Relaxed structures from a DFT study of CHCHCHCHC adsorbed on Si-terminated ZrSi2(021) (axes c < a < b)

They can include metastable forms and reference structures, such as a clean host or a free molecule. Learned potentials proposed many of the starting structures, and made any amorphous part.

A slab (C5H4Si36Zr18), relaxed in rev-vdW-DF2 with the first 30 atoms held:
63
Lattice="9.9472 0 0 -3.7619 9.2084 0 0 0 25" pbc="T T F"
Si 2.498 0.55 6
Si 4.559 3.619 6
Si 6.621 6.689 6
Si 7.399 1.712 6.352
Si -0.487 4.781 6.352
Si 1.575 7.851 6.352
Zr 9.669 0.187 7.045
Zr 1.783 3.256 7.045
Zr 3.845 6.326 7.045
Zr 4.782 1.242 7.301
Zr 6.844 4.311 7.301
Zr -1.041 7.381 7.301
Si -0.833 2.787 7.994
Si 1.229 5.856 7.994
Si 3.291 8.926 7.994
Si 2.007 0.879 8.345
Si 4.068 3.949 8.345
Si 6.13 7.018 8.345
Si 5.917 2.707 9.291
Si -1.969 5.777 9.291
Si 0.093 8.846 9.291
Si 8.756 0.8 9.642
Si 0.871 3.869 9.642
Si 2.932 6.939 9.642
Zr 3.141 2.345 10.335
Zr 5.202 5.414 10.335
Zr -2.683 8.484 10.335
Zr 6.14 0.33 10.591
Zr 8.202 3.4 10.591
Zr 0.316 6.469 10.591
Si 0.5 1.871 11.236
Si 2.579 4.957 11.283
Si 4.624 8.024 11.27
Si 5.405 3.043 11.64
Si -0.394 9.184 11.649
Si -2.481 6.133 11.674
Si 7.213 1.819 12.569
Si -0.653 4.913 12.588
Si 1.404 7.958 12.605
Si 2.255 2.929 12.93
Si -3.587 9.071 13.048
Si 4.348 6.049 13.055
Zr 4.604 1.383 13.637
Zr 6.62 4.462 13.605
Zr -0.411 2.517 13.741
Zr -1.256 7.546 13.661
Zr 1.653 5.504 13.852
Zr 3.724 8.638 13.872
Si 1.908 0.995 14.406
Si 3.919 3.984 14.389
Si 5.945 7.165 14.579
Si 7.061 2.003 14.904
Si 1.192 8.066 14.948
Si -0.965 5.102 15.014
C 0.596 4.098 15.353
C 0.609 2.906 16.055
C 3.913 3.226 16.107
C 1.72 1.878 16.186
H -0.28 2.615 16.639
C 3.051 2.345 16.678
H 4.813 3.457 16.691
H 1.353 1.085 16.856
H 3.343 1.921 17.648

A slab (C5H4Si36Zr18), relaxed in rev-vdW-DF2 with the first 30 atoms held:
63
Lattice="9.9472 0 0 -3.7619 9.2084 0 0 0 25" pbc="T T F"
Si 2.498 0.55 6
Si 4.559 3.619 6
Si 6.621 6.689 6
Si 7.399 1.712 6.352
Si -0.487 4.781 6.352
Si 1.575 7.851 6.352
Zr 9.669 0.187 7.045
Zr 1.783 3.256 7.045
Zr 3.845 6.326 7.045
Zr 4.782 1.242 7.301
Zr 6.844 4.311 7.301
Zr -1.041 7.381 7.301
Si -0.833 2.787 7.994
Si 1.229 5.856 7.994
Si 3.291 8.926 7.994
Si 2.007 0.879 8.345
Si 4.068 3.949 8.345
Si 6.13 7.018 8.345
Si 5.917 2.707 9.291
Si -1.969 5.777 9.291
Si 0.093 8.846 9.291
Si 8.756 0.8 9.642
Si 0.871 3.869 9.642
Si 2.932 6.939 9.642
Zr 3.141 2.345 10.335
Zr 5.202 5.414 10.335
Zr -2.683 8.484 10.335
Zr 6.14 0.33 10.591
Zr 8.202 3.4 10.591
Zr 0.316 6.469 10.591
Si 0.507 1.875 11.284
Si 2.572 4.956 11.259
Si 4.646 8.033 11.282
Si 5.437 3.029 11.645
Si -2.479 6.131 11.65
Si -0.419 9.182 11.651
Si 7.26 1.806 12.578
Si -0.635 4.886 12.57
Si 1.43 7.943 12.579
Si 2.264 2.904 13.022
Si 4.352 6.016 12.998
Si -3.553 9.066 13.026
Zr 4.551 1.366 13.624
Zr 6.64 4.483 13.619
Zr -1.269 7.54 13.661
Zr -0.391 2.495 13.854
Zr 1.687 5.532 13.881
Zr 3.735 8.631 13.86
Si 4.014 4.019 14.452
Si 1.82 0.989 14.558
Si 5.945 7.148 14.568
Si 7.007 1.971 14.907
Si -0.876 5.035 14.943
Si 1.209 8.098 14.952
C 0.114 6.607 15.433
C 3.098 4.875 15.846
H 3.502 5.862 16.123
H 1.57 3.459 16.315
C 1.904 4.502 16.426
C 0.324 6.356 16.898
C 1.13 5.364 17.342
H -0.217 6.985 17.615
H 1.18 5.149 18.416

A slab (C5H4Si36Zr18), relaxed in rev-vdW-DF2 with the first 30 atoms held:
63
Lattice="9.9472 0 0 -3.7619 9.2084 0 0 0 25" pbc="T T F"
Si 2.498 0.55 6
Si 4.559 3.619 6
Si 6.621 6.689 6
Si 7.399 1.712 6.352
Si -0.487 4.781 6.352
Si 1.575 7.851 6.352
Zr 9.669 0.187 7.045
Zr 1.783 3.256 7.045
Zr 3.845 6.326 7.045
Zr 4.782 1.242 7.301
Zr 6.844 4.311 7.301
Zr -1.041 7.381 7.301
Si -0.833 2.787 7.994
Si 1.229 5.856 7.994
Si 3.291 8.926 7.994
Si 2.007 0.879 8.345
Si 4.068 3.949 8.345
Si 6.13 7.018 8.345
Si 5.917 2.707 9.291
Si -1.969 5.777 9.291
Si 0.093 8.846 9.291
Si 8.756 0.8 9.642
Si 0.871 3.869 9.642
Si 2.932 6.939 9.642
Zr 3.141 2.345 10.335
Zr 5.202 5.414 10.335
Zr -2.683 8.484 10.335
Zr 6.14 0.33 10.591
Zr 8.202 3.4 10.591
Zr 0.316 6.469 10.591
Si 0.519 1.881 11.286
Si 2.573 4.952 11.275
Si 4.632 8.019 11.27
Si 5.415 3.072 11.641
Si 7.449 6.108 11.65
Si -0.418 9.181 11.673
Si 7.235 1.829 12.589
Si -0.661 4.892 12.586
Si 1.409 7.961 12.591
Si 2.271 2.947 12.995
Si 4.317 6.004 12.997
Si -3.579 9.039 12.972
Zr 4.585 1.434 13.628
Zr -1.285 7.471 13.642
Zr 6.611 4.46 13.657
Zr 3.724 8.637 13.848
Zr -0.402 2.506 13.871
Zr 1.658 5.553 13.852
Si 1.929 0.858 14.454
Si 3.889 4.114 14.534
Si 5.905 7.12 14.536
Si 7.015 1.953 14.933
Si -0.857 5.024 14.935
Si 1.162 8.124 14.937
C 3.47 0.097 15.381
H -0.25 1.476 15.845
C 0.868 1.449 15.863
C 3.556 0.478 16.775
C 1.362 1.575 17.139
H 4.467 0.157 17.299
C 2.664 1.19 17.547
H 0.684 1.928 17.927
H 2.948 1.385 18.583

A slab (C5H4Si36Zr18), relaxed in rev-vdW-DF2 with the first 30 atoms held:
63
Lattice="9.9472 0 0 -3.7619 9.2084 0 0 0 25" pbc="T T F"
Si 2.498 0.55 6
Si 4.559 3.619 6
Si 6.621 6.689 6
Si 7.399 1.712 6.352
Si -0.487 4.781 6.352
Si 1.575 7.851 6.352
Zr 9.669 0.187 7.045
Zr 1.783 3.256 7.045
Zr 3.845 6.326 7.045
Zr 4.782 1.242 7.301
Zr 6.844 4.311 7.301
Zr -1.041 7.381 7.301
Si -0.833 2.787 7.994
Si 1.229 5.856 7.994
Si 3.291 8.926 7.994
Si 2.007 0.879 8.345
Si 4.068 3.949 8.345
Si 6.13 7.018 8.345
Si 5.917 2.707 9.291
Si -1.969 5.777 9.291
Si 0.093 8.846 9.291
Si 8.756 0.8 9.642
Si 0.871 3.869 9.642
Si 2.932 6.939 9.642
Zr 3.141 2.345 10.335
Zr 5.202 5.414 10.335
Zr -2.683 8.484 10.335
Zr 6.14 0.33 10.591
Zr 8.202 3.4 10.591
Zr 0.316 6.469 10.591
Si 0.503 1.875 11.268
Si 2.566 4.953 11.276
Si 4.637 8.03 11.282
Si 5.438 3.04 11.63
Si -2.468 6.116 11.646
Si -0.416 9.182 11.664
Si 7.237 1.801 12.601
Si -0.626 4.897 12.605
Si 1.415 7.95 12.602
Si 2.226 2.918 12.983
Si 4.329 6.028 12.952
Si -3.561 9.088 12.993
Zr 4.552 1.417 13.589
Zr 6.644 4.473 13.602
Zr -1.282 7.523 13.635
Zr -0.416 2.489 13.876
Zr 3.718 8.578 13.898
Zr 1.723 5.598 14.015
Si 3.975 4.016 14.37
Si 1.777 0.993 14.535
Si 5.998 7.131 14.457
Si 6.983 1.953 14.937
Si -0.863 5.043 14.938
Si 1.044 8.266 14.992
C 2.465 7.225 15.463
C 2.907 4.404 15.859
H 2.349 3.478 16.085
C 3.407 7.342 16.485
H 3.612 8.331 16.926
C 3.605 4.942 16.99
C 3.989 6.248 17.187
H 3.861 4.233 17.789
H 4.639 6.487 18.031

A slab (C5H4Si36Zr18), relaxed in rev-vdW-DF2 with the first 30 atoms held:
63
Lattice="9.9472 0 0 -3.7619 9.2084 0 0 0 25" pbc="T T F"
Si 2.498 0.55 6
Si 4.559 3.619 6
Si 6.621 6.689 6
Si 7.399 1.712 6.352
Si -0.487 4.781 6.352
Si 1.575 7.851 6.352
Zr 9.669 0.187 7.045
Zr 1.783 3.256 7.045
Zr 3.845 6.326 7.045
Zr 4.782 1.242 7.301
Zr 6.844 4.311 7.301
Zr -1.041 7.381 7.301
Si -0.833 2.787 7.994
Si 1.229 5.856 7.994
Si 3.291 8.926 7.994
Si 2.007 0.879 8.345
Si 4.068 3.949 8.345
Si 6.13 7.018 8.345
Si 5.917 2.707 9.291
Si -1.969 5.777 9.291
Si 0.093 8.846 9.291
Si 8.756 0.8 9.642
Si 0.871 3.869 9.642
Si 2.932 6.939 9.642
Zr 3.141 2.345 10.335
Zr 5.202 5.414 10.335
Zr -2.683 8.484 10.335
Zr 6.14 0.33 10.591
Zr 8.202 3.4 10.591
Zr 0.316 6.469 10.591
Si 0.508 1.878 11.271
Si 2.573 4.973 11.267
Si 4.622 8.023 11.263
Si 5.43 3.047 11.631
Si -0.388 9.157 11.649
Si -2.488 6.138 11.659
Si 7.238 1.811 12.572
Si -0.653 4.923 12.592
Si 1.44 7.908 12.603
Si 2.274 2.934 12.93
Si 4.329 6.008 13.048
Si -3.606 9.04 13.04
Zr 4.597 1.364 13.595
Zr 6.651 4.473 13.631
Zr -1.259 7.562 13.683
Zr -0.44 2.53 13.788
Zr 1.657 5.496 13.854
Zr 3.744 8.631 13.853
Si 1.862 0.991 14.339
Si 4.033 3.959 14.417
Si 5.942 7.126 14.578
Si 7.037 1.951 14.917
Si -0.885 5.036 14.942
Si 1.247 8.029 15.023
C -0.223 9.133 15.301
C 2.93 4.238 15.898
C 3.517 1.114 16.045
C 2.176 1.798 16.17
C 2.135 3.253 16.436
H 2.864 5.227 16.378
H 4.345 1.425 16.7
H 1.527 1.254 16.877
H 1.404 3.558 17.197
